Relaxed structures: LaTl on amorphous Al2O3

The learned potential PET-MAD made the oxide and the electrode by melting and quenching. DFT then relaxed the atoms toward forces of 0.1 eV/Å.

A periodic stack of oxide and electrode (Al58La19O87Tl18), relaxed in r2SCAN:
182
Lattice="10.5 0 0 0 10.5 0 0 0 27.3413" pbc="T T T"
O 8.73 2.432 0.018
O 8.936 5.684 0.261
O 0.658 6.637 0.286
O 4.333 10.101 0.297
Al 1.443 2.914 0.396
O 8.697 8.265 0.425
O 6.321 6.654 0.463
Al 8.439 10.11 0.532
O 3.234 2.485 0.575
Al 4.521 1.255 0.656
O 10.494 3.794 1.113
Al 4.951 5.74 1.121
O 1.746 9.223 1.117
O 0.946 1.32 1.187
Al 7.324 7.743 1.417
O 3.327 6.298 1.475
Al 10.277 5.515 1.562
O 7.046 9.426 1.739
O 9.062 0.665 1.82
Al 9.152 2.492 1.785
O 5.55 1.248 2.1
O 7.643 3.291 2.437
O 5.58 4.886 2.482
Al 0.208 0.72 2.706
O 0.925 6.049 2.837
Al 1.742 9.225 2.849
Al 7.421 5.042 3.014
O 7.138 6.941 2.992
Al 6.293 10.34 2.972
O 9.161 5.408 3.074
Al 2.605 6.324 3.08
Al 6.294 2.413 3.218
O 10.489 9.495 3.335
O 10.138 2.266 3.395
O 1.999 0.388 3.46
O 2.51 7.949 3.818
O 3.1 4.931 4.023
O 7 1.018 4.135
O 4.922 2.942 4.207
Al 4.909 4.734 4.16
O 5.599 9.175 4.152
Al 10.37 5.942 4.281
Al 6.354 7.547 4.443
O 6.83 4.593 4.639
O 5.016 6.439 4.836
Al 10.375 2.817 5.047
Al 10.169 9.183 5.054
Al 2.118 0.648 5.204
O 0.5 4.528 5.2
O 0.131 7.445 5.207
Al 2.286 4.601 5.644
Al 1.994 7.977 5.632
O 3.875 0.775 5.671
O 1.247 2.025 5.741
Al 4.883 9.802 5.712
O 1.294 9.636 5.79
O 8.774 9.973 5.802
Al 7.559 0.993 5.87
Al 4.612 2.423 5.903
O 8.781 2.573 5.869
Al 7.411 3.736 6.039
O 7.247 7.581 5.959
O 2.501 6.327 6.21
O 3.799 8.513 6.242
O 6.334 2.361 6.392
O 3.656 3.802 6.427
Al 4.207 6.792 6.385
O 6.359 10.144 6.64
Al 7.784 9.057 7.07
O 7.749 4.926 7.242
Al 6.964 6.471 7.403
O 5.22 6.274 7.675
O 7.425 7.859 8.397
La 9.156 3.578 8.789
La 5.346 9.299 9.34
La 1.056 0.724 9.373
La 4.005 4.857 9.373
Tl 0.635 5.841 9.617
Tl 8.344 0.486 9.689
Tl 2.332 8.235 9.911
Tl 5.429 2.032 10.235
La 8.402 7.522 10.635
Tl 1.626 3.452 11.223
La 8.308 3.687 11.649
Tl 4.763 7.374 12.01
Tl 0.237 9.092 12.116
La 3.227 0.471 12.222
La 6.712 10.168 12.581
La 10.216 1.528 12.995
La 1.721 6.355 13.077
La 4.736 4.063 13.206
Tl 7.345 6.444 13.531
Tl 7.338 2.275 14.521
Tl 2.155 2.98 14.836
Tl 1.772 9.823 15.011
La 9.78 4.595 15.234
La 8.53 9.062 15.242
La 4.579 7.764 15.495
La 4.644 0.916 15.822
Tl 6.248 4.957 16.07
Tl 10.065 1.385 16.233
Tl 0.805 7.305 16.365
La 2.863 5.087 17.675
Tl 6.509 9.528 17.849
La 8.593 6.265 17.979
La 7.053 2.56 18.124
Tl 2.601 1.868 18.201
Tl 2.916 9.197 18.294
Tl 10.425 3.273 18.493
La 9.987 9.765 18.722
O 4.711 5.002 19.721
O 7.759 4.648 19.932
O 2.011 5.791 19.892
O 9.654 7.284 20.001
O 6.308 2.001 20.282
Al 6.269 5.413 20.405
O 6.713 7.157 20.541
Al 6.78 0.207 20.641
Al 0.58 6.446 20.672
Al 9.133 3.832 20.838
Al 3.417 5.343 20.828
O 8.228 9.623 20.774
Al 8.35 7.912 21.052
O 5.214 9.785 21.442
Al 5.385 8.031 21.466
O 10.395 4.984 21.637
O 3.971 6.9 21.633
Al 6.336 2.857 21.823
O 1.211 7.49 21.984
O 5.982 4.721 22.095
O 8.162 3.09 22.215
O 2.799 4.33 22.199
O 6.853 0.901 22.433
O 8.927 7.471 22.683
Al 4.872 0.428 22.771
O 4.841 2.296 22.786
Al 1.11 4.636 22.907
Al 2.723 7.011 22.998
O 6.241 7.607 22.979
O 2.949 0.758 23.204
Al 3.008 2.674 23.23
Al 8.065 1.763 23.394
Al 5.722 5.931 23.391
O 1.226 2.997 23.544
Al 0.067 7.495 23.515
O 1.319 6.116 23.903
O 3.152 8.531 23.881
O 0.443 9.291 23.961
O 4.14 6.208 24.133
Al 7.782 7.598 24.093
O 9.537 1.218 24.208
Al 2.136 9.959 24.157
O 5.217 0.279 24.533
O 7.885 9.376 24.555
O 7 2.273 24.716
O 6.933 6.044 24.733
Al 5.229 2.052 24.78
Al 0.107 2.577 24.835
Al 9.535 10.004 24.835
O 3.747 3.04 24.868
O 9.473 7.368 25.09
Al 4.19 7.688 25.096
O 9.769 4.009 25.224
Al 6.396 9.844 25.497
O 5.672 8.299 25.664
O 2.118 10.114 25.953
O 1.012 2.013 26.198
Al 6.44 5.568 26.35
Al 7.168 2.223 26.542
O 3.108 7.545 26.493
Al 3.754 3.578 26.564
O 7.202 4.066 26.585
O 9.854 10.186 26.571
O 7.205 0.344 26.735
O 5.33 2.195 26.65
Al 8.981 4.107 26.744
O 4.768 5.018 26.845
Al 9.666 7.138 26.811
O 2.199 4.46 26.916
Al 0.894 0.404 27.02
Al 2.97 9.178 27.234
Al 2.297 6.174 27.282

A periodic stack of oxide and electrode (Al58La19O87Tl18), relaxed in r2SCAN:
182
Lattice="10.5 0 0 0 10.5 0 0 0 27.2153" pbc="T T T"
O 5.471 0.803 0.054
O 10.397 0.751 0.091
O 7.799 2.512 0.307
O 2.895 1.526 0.4
O 7.28 7.503 0.433
O 2.64 9.646 0.446
Al 2.605 7.797 0.674
Al 8.768 1.103 0.89
O 4.501 7.823 0.947
Al 0.822 9.837 0.913
O 0.692 3.034 1.235
O 5.642 3.532 1.153
Al 7.369 4.211 1.2
Al 1.849 4.508 1.337
O 2.649 6.206 1.473
O 1.021 8.17 1.659
Al 3.08 0.493 1.853
O 0.317 5.269 2.022
Al 7.622 7.213 2.192
O 6.957 5.608 2.317
O 1.363 0.304 2.443
O 9.122 0.695 2.515
Al 10.117 3.699 2.458
Al 4.6 3.284 2.574
O 8.384 3.718 2.566
Al 4.892 8.235 2.611
O 3.094 4.179 2.651
Al 0.41 6.886 2.7
O 4.105 1.637 2.913
O 6.613 8.466 3.002
O 4.041 9.715 2.968
Al 3.112 5.877 3.138
O 9.188 7.267 3.062
Al 0.035 0.936 3.496
O 4.516 6.788 3.622
O 0.007 2.713 3.856
Al 7.34 4.549 3.901
O 5.579 3.87 3.959
O 1.69 6.507 3.966
Al 4.554 0.479 4.152
O 6.314 0.445 4.599
Al 6.843 9.239 4.644
O 9.552 5.179 4.761
O 7.176 6.152 4.845
Al 8.901 6.839 4.9
O 10.407 0.234 5.136
O 7.867 3.205 5.123
Al 9.635 3.517 5.209
Al 5.5 6.64 5.169
O 3.059 3.255 5.319
O 8.319 8.629 5.301
Al 4.669 3.793 5.533
O 5.456 8.419 5.471
O 3.755 0.201 5.705
Al 7 1.773 5.74
Al 1.52 6.688 5.737
O 10.472 7.555 5.651
Al 9.902 9.209 5.903
O 4.753 5.431 6.17
O 2.801 7.76 6.316
O 5.41 2.36 6.353
Al 4 9.044 6.447
O 0.169 2.772 6.457
Al 1.878 3.449 6.574
O 8.186 1.002 6.702
O 1.772 5.24 6.73
Al 9.937 1.128 6.864
Al 4.073 1.349 7.162
O 10.135 9.912 7.501
O 2.722 2.387 7.776
La 3.458 6.331 8.301
Tl 6.881 6.675 8.781
Tl 9.925 6.231 8.948
Tl 4.644 9.58 8.976
La 8.671 9.842 9.271
Tl 9.406 2.625 9.528
Tl 5.969 1.863 9.832
La 2.646 1.963 10.17
Tl 2.048 8.495 10.892
Tl 4.035 5.066 11.284
Tl 8.249 7.147 11.571
La 5.286 8.358 11.819
La 0.816 5.589 11.857
La 7.287 3.873 12.124
Tl 10.332 2.132 12.394
Tl 5.056 1.143 12.75
La 10.014 9.409 12.98
Tl 2.743 3.146 13.473
La 2.25 10.304 13.997
La 7.914 0.927 14.657
La 4.177 5.767 14.818
La 8.152 7.232 14.852
Tl 0.976 6.991 15.142
Tl 5.349 9 15.145
La 0.094 3.778 15.213
Tl 7.074 4.137 15.501
La 4.558 1.569 16.182
Tl 10.284 9.756 16.341
La 2.998 8.588 17.471
Tl 6.437 6.46 17.553
Tl 7.823 2.088 17.699
Tl 2.009 5.234 17.704
La 0.951 1.718 18.337
La 6.841 9.51 18.322
La 4.956 3.759 18.523
La 9.153 4.8 18.659
La 10.365 7.669 18.947
Al 3.873 0.608 19.048
O 2.357 10.205 19.631
O 8.256 8.568 20.1
O 7.73 0.73 20.422
O 10.219 0.778 20.435
O 10.225 3.461 20.449
O 4.635 1.534 20.459
Al 8.95 2.151 20.551
O 5.573 9.598 20.665
O 4.912 4.099 20.822
Al 9.005 9.982 20.834
O 2.021 1.991 20.906
Al 7.97 6.858 20.876
Al 1.35 0.194 21.022
Al 6.082 0.72 21.089
O 0.182 8.927 21.154
O 6.096 6.904 21.331
Al 3.668 2.745 21.356
Al 1.021 3.418 21.66
O 7.679 4.92 21.659
Al 5.946 5.173 21.707
Al 5.273 8.378 21.83
O 2.595 4.256 21.858
O 8.771 2.35 22.425
O 8.564 7.336 22.631
O 8.781 9.921 22.614
O 6.424 1.251 22.698
Al 9.924 8.477 22.706
Al 8.74 4.115 22.809
O 3.744 8.53 22.764
O 1.539 10.442 22.831
O 10.416 4.688 22.959
O 4.192 2.664 23.115
O 1.093 2.582 23.274
Al 3.663 4.344 23.263
O 5.264 5.13 23.391
O 6.097 8.799 23.367
Al 8.165 0.926 23.479
Al 2.223 8.958 23.515
Al 7.487 7.917 23.927
O 0.733 8.023 23.861
Al 0.855 1.079 24.055
Al 5.488 1.807 24.129
Al 0.943 4.039 24.238
O 8.011 4.284 24.446
Al 4.658 9.27 24.399
O 2.53 4.866 24.497
O 9.731 0.626 24.58
O 4.485 0.522 24.82
O 7.08 0.881 24.948
Al 6.223 4.926 24.947
O 6.984 6.609 25.064
O 2.952 9.226 25.079
O 8.558 8.544 25.206
O 5.701 3.199 25.422
O 1.805 1.28 25.489
Al 0.631 7.498 25.602
O 0.111 3.524 25.714
Al 9.164 4.5 25.801
O 9.87 6.245 25.789
O 5.623 8.85 25.891
Al 9.454 10.039 25.983
Al 3.108 5.42 26.112
O 4.856 5.839 26.134
Al 3.174 0.318 26.175
O 2.163 6.941 26.312
Al 8.282 6.955 26.275
Al 6.543 10.346 26.298
O 0.22 8.918 26.55
Al 5.606 7.351 26.841
Al 1.362 2.338 26.943
Al 6.036 2.415 27.03
O 2.436 4.07 26.967
O 8.013 5.09 26.993
O 8.093 10.253 27.144

A periodic stack of oxide and electrode (Al58La19O87Tl18), relaxed in r2SCAN:
182
Lattice="10.5 0 0 0 10.5 0 0 0 28.068" pbc="T T T"
O 8.399 8.522 0.153
O 6.309 0.329 0.304
O 0.757 1.315 0.468
O 8.369 2.298 0.617
O 5.772 7.689 0.588
Al 6.543 6.146 0.825
Al 6.759 9.115 0.752
Al 9.486 7.336 0.93
Al 2.399 1.498 1.228
Al 3.505 6.374 1.282
Al 9.94 2.066 1.435
O 5.005 5.251 1.379
Al 1.939 8.985 1.55
Al 7.232 1.188 1.716
O 0.494 7.921 1.805
O 8.021 6.596 1.862
O 3.103 2.915 1.992
O 6.032 2.446 2.058
Al 4.791 3.613 2.293
O 2.276 5.513 2.325
O 3.252 7.96 2.288
O 2.143 0.098 2.357
O 7.037 9.82 2.393
O 8.972 1.044 2.543
O 0.282 3.223 2.477
Al 1.119 6.659 3.033
Al 2.285 3.803 3.312
O 10.1 5.864 3.27
Al 8.424 6.284 3.54
O 4.126 4.247 3.833
Al 10.04 4.063 3.905
Al 7.021 9.241 4.048
Al 1.98 0.439 4.11
Al 3.585 8.157 4.116
Al 9.284 0.918 4.237
O 8.255 4.701 4.346
O 1.669 7.626 4.402
O 5.469 8.477 4.412
O 2.513 2.062 4.488
O 8.05 7.728 4.514
O 1.205 4.451 4.606
O 0.308 0.057 4.734
O 3.166 9.808 4.784
O 7.728 0.26 4.916
O 9.719 2.511 4.851
O 3.92 6.801 5.323
Al 4.389 5.078 5.356
O 5.379 2.095 5.593
Al 3.688 2.287 5.844
Al 7.567 4.641 6.019
O 5.995 5.509 5.963
Al 5.425 7.592 6.027
Al 1.139 7.663 6.099
Al 6.833 1.41 6.187
O 3.296 4.016 6.339
Al 1.573 4.55 6.332
Al 8.411 7.501 6.335
O 9.948 8.351 6.364
Al 0.096 10.023 6.488
Al 9.651 2.537 6.633
O 7.86 2.932 6.618
Al 3.28 9.919 6.592
O 8.607 5.829 6.847
O 1.667 9.231 6.844
O 1.288 6.173 6.932
O 6.893 8.081 6.955
O 4.64 8.94 7.013
O 3.247 1.091 7.11
O 9.809 0.88 7.223
O 0.275 3.726 7.16
O 6.836 0.377 7.592
Al 6.109 9.326 8.177
La 10.283 5.612 8.832
La 8.338 0.926 9.479
La 3.445 1.4 9.578
Tl 3.649 8.117 9.724
La 6.116 5.808 10.122
Tl 2.919 5.063 10.259
Tl 8.56 8.092 10.272
Tl 0.691 2.725 10.367
Tl 5.958 2.692 10.911
Tl 8.646 4.026 11.383
La 5.87 9.514 11.639
La 1.403 8.94 11.857
Tl 8.964 10.093 12.613
Tl 1.056 5.742 12.88
Tl 4.123 6.813 12.96
La 3.902 3.496 13.332
La 8.296 6.619 13.367
La 0.159 2.392 13.573
Tl 3.698 0.249 13.745
La 7.351 2.253 13.916
La 0.856 9.033 14.986
Tl 7.959 9.679 15.493
Tl 6.117 5.061 15.793
La 4.956 8.213 15.805
Tl 9.362 4.469 15.902
La 2.359 4.901 15.976
Tl 2.123 1.556 16.054
La 5.439 1.861 16.846
La 9.624 1.318 17.724
La 8.503 7.255 17.761
Tl 1.44 7.37 17.78
Tl 7.554 3.993 18.383
Tl 6.238 9.415 18.467
La 2.875 10.102 18.615
Tl 2.781 2.949 18.759
La 4.785 5.777 19.39
La 0.093 4.897 19.471
O 9.156 1.157 20.001
Al 8.297 10.112 20.541
Al 8.009 2.37 20.719
O 9.305 6.358 20.923
O 9.991 9.423 20.991
O 2.31 9.693 20.995
O 6.442 6.216 21.17
O 3.288 6.578 21.326
O 7.22 0.778 21.473
O 6.827 3.618 21.495
O 9.28 3.56 21.49
Al 7.922 5.16 21.479
O 5.023 8.919 21.497
O 4.671 1.504 21.569
Al 2.945 2.05 21.637
Al 3.272 8.35 21.65
Al 0.806 10.439 21.603
O 1.112 1.757 21.663
Al 9.461 7.916 21.773
O 7.826 8.622 21.893
Al 5.65 0.096 21.975
O 3.668 3.766 21.977
Al 6.312 7.754 21.961
Al 5.34 3.067 22.19
Al 0.218 3.127 22.407
Al 2.838 5.269 22.499
O 0.98 4.827 22.563
O 8.401 5.723 23.249
O 0.05 7.576 23.209
O 2.904 8.286 23.379
O 0.698 10.185 23.353
O 2.894 1.471 23.52
Al 10.228 5.861 23.542
O 5.9 7.402 23.704
O 5.314 10.414 23.695
O 5.632 2.658 23.877
O 3.492 5.672 24.046
O 0.234 2.586 24.077
Al 1.298 8.654 24.21
Al 4.117 7.245 24.263
Al 1.398 0.996 24.365
Al 4.426 1.403 24.425
Al 7.206 6.381 24.475
O 6.362 5.115 25.234
O 10.449 5.312 25.214
Al 5.516 9.57 25.264
Al 5.525 3.656 25.357
O 1.932 9.941 25.474
O 3.906 2.986 25.568
Al 0.197 3.479 25.647
O 1.549 7.454 25.633
O 8.366 7.032 25.705
O 4.284 8.284 25.714
O 7.054 9.362 25.905
O 4.767 0.519 25.968
O 1.262 1.769 26.077
Al 8.558 8.781 26.425
O 9.96 9.798 26.431
O 9.122 3.709 26.463
Al 8.989 5.569 26.575
Al 2.716 8.42 26.608
Al 2.64 2.793 26.696
O 1.574 4.213 26.735
Al 1.304 6.04 26.74
O 6.205 2.784 26.843
Al 0.904 0.096 26.959
Al 5.235 1.359 27.416
Al 7.726 3.394 27.505
O 10.208 6.307 27.694
O 7.559 5.161 27.787
O 2.7 6.792 27.777
O 3.489 1.733 27.899
O 2.068 9.478 27.937

A periodic stack of oxide and electrode (Al58La19O87Tl18), relaxed in r2SCAN:
182
Lattice="10.5 0 0 0 10.5 0 0 0 27.3855" pbc="T T T"
O 8.463 0.159 0.154
Al 7.631 6.861 0.27
Al 4.879 5.14 0.406
O 8.138 2.565 0.544
O 5.391 3.38 0.524
O 5.883 6.529 0.586
O 3.171 5.362 0.927
O 3.675 8.432 0.89
O 4.574 0.713 0.978
O 6.823 8.835 1.091
Al 2.067 7.531 1.221
Al 0.841 2.135 1.254
Al 2.938 10.141 1.271
O 0.59 6.223 1.439
Al 6.862 3.147 1.568
Al 8.511 0.996 1.692
Al 5.258 8.018 1.674
O 8.562 7.098 1.789
O 2.168 1.136 1.918
O 1.569 3.535 1.906
O 1.446 9.149 1.897
O 9.953 1.859 2.349
O 6.914 1.503 2.447
O 9.101 9.944 2.421
O 6.841 4.537 2.519
Al 2.024 5.155 2.525
Al 7.989 8.618 2.466
Al 5.328 0.719 2.655
O 4.995 9.505 2.832
Al 9.841 6.296 2.91
O 2.643 6.882 2.882
Al 2.716 2.535 3.05
Al 0.179 9.432 3.134
O 5.758 7.182 3.252
O 3.318 4.212 3.454
O 4.27 1.764 3.596
O 10.105 7.881 3.697
O 0.575 5.27 3.808
Al 6.686 5.696 3.783
Al 10.322 1.734 4.058
O 7.54 8.727 4.244
O 1.504 2.151 4.307
O 8.373 6.171 4.274
Al 5.728 8.905 4.352
O 10.44 0.027 4.52
Al 2.99 7.312 4.531
O 5.958 0.242 4.847
Al 8.862 7.75 4.982
O 8.944 2.183 5.081
Al 3.972 4.509 5.061
O 5.699 4.971 5.138
O 1.811 8.456 5.2
O 4.299 8.369 5.289
Al 4.663 1.586 5.391
Al 7.378 1.224 5.45
Al 1.031 5.144 5.53
O 2.778 5.786 5.475
O 3.545 3.02 5.933
O 3.294 0.58 6.024
Al 1.961 2.053 6.029
O 6.202 2.409 6.026
Al 3.076 9.362 6.194
O 0.711 3.565 6.275
O 9.741 8.64 6.279
Al 9.887 10.429 6.278
O 0.291 6.296 6.622
O 8.201 0.31 6.681
Al 9.465 3.046 6.722
Al 6.468 4.154 6.71
O 8.269 4.389 6.662
Al 0.848 7.948 6.682
O 0.717 0.989 6.868
O 2.217 8.681 7.593
La 9.248 5.586 8.532
La 7.53 1.044 8.961
La 0.638 1.607 9.25
Tl 5.955 8.109 9.157
La 4.572 4.223 9.532
Tl 9.639 8.839 9.486
La 2.621 8.317 9.854
Tl 4.41 0.699 10.174
Tl 1.321 4.551 10.45
Tl 7.408 4.24 10.964
Tl 9.243 0.523 11.724
Tl 4.806 6.485 11.801
La 8.066 7.46 12.013
Tl 6.37 1.707 12.745
La 2.955 2.379 12.655
Tl 1.27 9.491 12.736
La 9.564 3.478 13.114
La 4.503 9.332 13.346
La 1.877 6.233 13.384
La 6.289 5.135 14.402
Tl 9.384 6.765 14.862
La 9.289 10.388 14.914
Tl 2.238 0.585 15.318
Tl 3.652 3.717 15.627
La 0.519 4.162 15.684
Tl 3.924 7.202 15.818
La 5.701 1.235 16.055
Tl 6.891 8.412 16.132
Tl 8.611 2.364 16.928
La 1.003 8.234 16.95
Tl 3.742 9.839 17.809
Tl 5.727 4.303 17.875
La 8.767 5.5 17.915
Tl 2.538 5.231 18.153
La 1.432 1.607 18.333
La 8.393 10.149 18.862
La 5.133 7.289 19.008
Al 9.884 7.626 20.021
O 9.232 5.93 20.212
O 10.44 0.477 20.256
O 2.619 0.664 20.355
Al 1.33 9.862 20.594
O 7.868 1.415 20.764
O 8.544 8.608 20.828
O 0.919 8.073 20.942
O 5.044 2.772 21.207
Al 9.516 1.492 21.319
Al 3.6 1.682 21.32
O 5.819 7.684 21.273
Al 9.365 4.694 21.431
Al 6.775 2.556 21.502
O 10.291 3.1 21.479
O 7.643 4.076 21.631
O 2.716 3.15 21.777
O 0.759 5.509 21.916
O 3.352 5.803 22.016
Al 1.939 6.993 21.996
Al 7.323 8.255 22.002
Al 4.207 4.195 22.127
O 3.373 8.234 22.172
Al 1.235 3.829 22.26
Al 4.695 6.968 22.478
O 1.457 10.165 22.505
O 5.598 5.28 22.638
O 3.998 0.772 22.86
O 9.341 0.717 22.963
Al 7.363 5.296 23.03
Al 3.105 9.726 23.006
O 6.568 1.809 23.189
O 9.148 5.133 23.157
O 7.508 7.069 23.295
O 6.955 9.426 23.346
Al 0.347 0.217 23.716
Al 7.671 0.502 23.658
Al 0.207 5.763 23.761
O 1.331 7.18 23.769
O 4.425 3.56 23.876
Al 4.94 1.882 23.958
O 1.052 4.133 23.987
O 5.087 7.017 24.297
Al 5.167 5.136 24.591
Al 6.586 8.029 24.649
O 1.049 1.562 24.68
O 3.091 9.206 24.704
O 6.967 4.871 24.818
Al 1.585 8.205 25.198
O 0.492 9.661 25.174
O 9.951 6.024 25.32
O 7.865 0.601 25.361
Al 0.526 3.172 25.374
O 9.238 3.157 25.488
O 4.706 1.219 25.594
Al 8.587 4.841 25.566
O 5.731 9.285 25.87
Al 4.147 9.989 25.913
Al 1.217 0.527 26.13
O 4.223 5.008 26.105
O 7.723 7.919 26.14
Al 8.724 1.686 26.512
O 0.964 4.447 26.614
O 1.415 7.371 26.769
Al 7.301 9.601 26.754
O 2.815 2.677 26.882
Al 2.675 4.398 26.891
O 2.634 10.368 26.877
Al 0.084 5.997 27.029
O 0.174 1.612 27.062
Al 4.388 2.038 27.191
O 8.671 5.476 27.235

A periodic stack of oxide and electrode (Al58La19O87Tl18), relaxed in r2SCAN:
182
Lattice="10.5 0 0 0 10.5 0 0 0 27.0367" pbc="T T T"
O 7.599 8.586 0.156
Al 10.017 3.511 0.472
O 1.952 6.074 0.613
O 7.062 5.831 0.68
Al 0.312 6.545 0.757
O 1.319 3.375 1.19
O 4.201 4.763 1.24
O 4.381 1.9 1.259
O 9.216 2.089 1.322
O 6.626 3.367 1.387
O 9.944 5.097 1.423
O 6.811 0.396 1.486
O 2.558 9.689 1.49
Al 5.024 0.128 1.554
Al 10.051 0.511 1.641
Al 7.528 1.936 1.827
Al 7.376 9.183 1.836
Al 4.976 3.359 2.03
Al 2.85 5.617 2.025
O 5.583 8.858 2.02
O 0.35 7.797 2.061
O 0.984 1.161 2.354
Al 7.155 6.044 2.419
Al 1.899 8.445 2.546
O 9.063 9.767 2.472
O 7.9 7.617 2.697
O 3.163 7.25 2.751
Al 1.457 2.967 2.93
Al 2.482 0.455 3.039
O 4.274 0.244 3.221
Al 9.667 4.826 3.159
Al 4.787 7.837 3.183
O 7.934 4.688 3.281
O 5.639 6.29 3.308
Al 9.514 8.026 3.302
O 2.332 4.65 3.462
O 7.481 1.976 3.556
O 5.36 3.621 3.747
O 10.446 3.392 3.832
O 9.889 6.308 3.948
O 1.655 9.579 3.915
O 2.491 2.002 3.998
Al 7.213 3.534 4.469
Al 5.198 5.141 4.613
O 4.67 8.622 4.756
Al 4.923 10.394 4.844
O 9.726 0.655 4.996
Al 7.954 1.015 4.979
O 9.96 8.413 5.032
O 6.55 0.142 5.341
Al 10.099 2.414 5.312
Al 2.489 5.072 5.348
Al 0.443 9.835 5.261
O 3.972 6.097 5.407
O 6.582 4.805 5.62
O 8.38 2.71 5.658
Al 10.162 6.687 5.661
Al 2.659 2.088 5.759
O 3.68 0.576 5.943
O 1.175 5.942 5.985
O 3.326 3.672 6.114
Al 4.616 7.577 6.202
O 0.974 2.28 6.334
O 6.266 7.446 6.715
O 1.293 10.01 6.748
O 8.909 6.166 6.764
Al 7.141 5.922 6.942
Al 2.992 10.002 7.301
O 3.631 8.342 7.399
La 4.386 3.311 8.501
La 0.61 1.076 8.595
La 6.538 8.843 8.942
La 9.417 5.685 9.144
Tl 6.219 5.581 9.484
Tl 3.776 0.353 9.689
La 2.915 7.279 9.684
Tl 1.58 4.166 9.88
Tl 10.205 8.715 10.113
Tl 8.317 0.844 10.178
La 1.685 0.504 12.123
La 9.913 3.244 12.069
Tl 3.413 3.708 12.11
Tl 4.851 8.252 12.096
La 5.638 0.996 12.221
Tl 9.673 6.654 12.474
La 6.407 5.324 12.56
La 8.328 9.611 13.024
La 2.157 6.633 14.045
Tl 7.703 2.574 14.412
Tl 3.491 9.789 14.508
La 3.906 2.816 15.119
Tl 0.643 3.006 15.06
La 5.955 7.554 15.419
La 9.119 5.758 15.626
La 0.36 10.195 15.697
Tl 6.091 0.412 16.193
Tl 6.535 4.247 16.89
Tl 3.642 5.561 17.066
Tl 8.876 1.772 17.213
Tl 0.769 7.247 17.529
Tl 2.53 1.239 17.634
Tl 8.06 8.576 17.669
La 3.662 8.757 17.705
La 0.781 3.964 18.368
La 4.654 3.155 19.334
Al 7.84 4.069 19.447
La 0.128 10.094 19.353
Al 2.79 6.167 19.955
O 2.704 4.296 20.144
O 3.889 8.74 20.105
O 6.379 4.687 20.335
O 8.104 2.587 20.562
O 6.86 10.206 20.554
O 0.246 3.461 20.74
O 6.404 7.665 20.683
Al 7.955 8.645 20.725
Al 5.434 9.198 20.764
O 1.786 7.29 21.038
O 9.703 8.703 21.023
Al 5.818 6.079 21.183
O 0.289 0.958 21.302
Al 7.08 1.312 21.302
Al 1.837 3.506 21.443
O 4.044 6.208 21.444
Al 9.604 2.267 21.59
O 5.457 1.886 21.669
Al 0.151 7.417 21.735
Al 3.17 8.337 21.739
O 9.709 5.989 21.78
O 2.581 2.101 22.313
O 4.727 9.495 22.338
O 8.445 0.928 22.387
O 2.073 9.596 22.354
Al 1.449 0.7 22.544
O 1.767 4.788 22.699
O 7.669 8.63 22.658
Al 10.459 4.859 22.813
Al 4.27 2.271 22.917
O 6.27 6.015 22.959
O 10.004 3.159 23.114
O 4.505 4.016 23.226
Al 3.282 5.627 23.152
O 3.063 7.548 23.403
Al 8.342 10.054 23.508
O 0.333 7.685 23.573
Al 6.752 7.553 23.692
Al 6.091 4.504 23.92
Al 5.213 10.093 23.919
O 7.431 3.358 23.997
Al 1.614 8.872 23.959
O 0.875 0.181 24.17
O 6.826 0.211 24.233
O 4.404 1.174 24.354
O 9.851 5.265 24.454
O 5.409 8.406 24.554
Al 9.555 7.011 24.727
Al 9.294 3.497 24.754
O 9.122 9.141 24.777
Al 7.311 1.78 24.854
O 3.42 5.787 24.95
O 9.031 1.561 25.071
O 7.684 6.94 25.063
Al 3.874 7.542 25.133
O 2.579 8.816 25.534
Al 0.166 0.993 25.606
O 5.834 4.78 25.666
O 0.391 2.92 25.94
O 6.314 2.261 26.185
O 3.56 3.285 26.154
Al 4.625 1.771 26.28
O 1.918 1.019 26.446
O 8.639 3.899 26.42
Al 4.196 5.122 26.406
O 10.055 7.391 26.449
Al 9.167 8.967 26.479
O 4.839 6.984 26.595
Al 6.641 7.143 26.578
Al 2.006 2.76 26.727
Al 2.786 10.036 26.806
O 4.49 10.496 26.802
Al 6.973 4.125 26.861
O 10.123 10.362 27.006
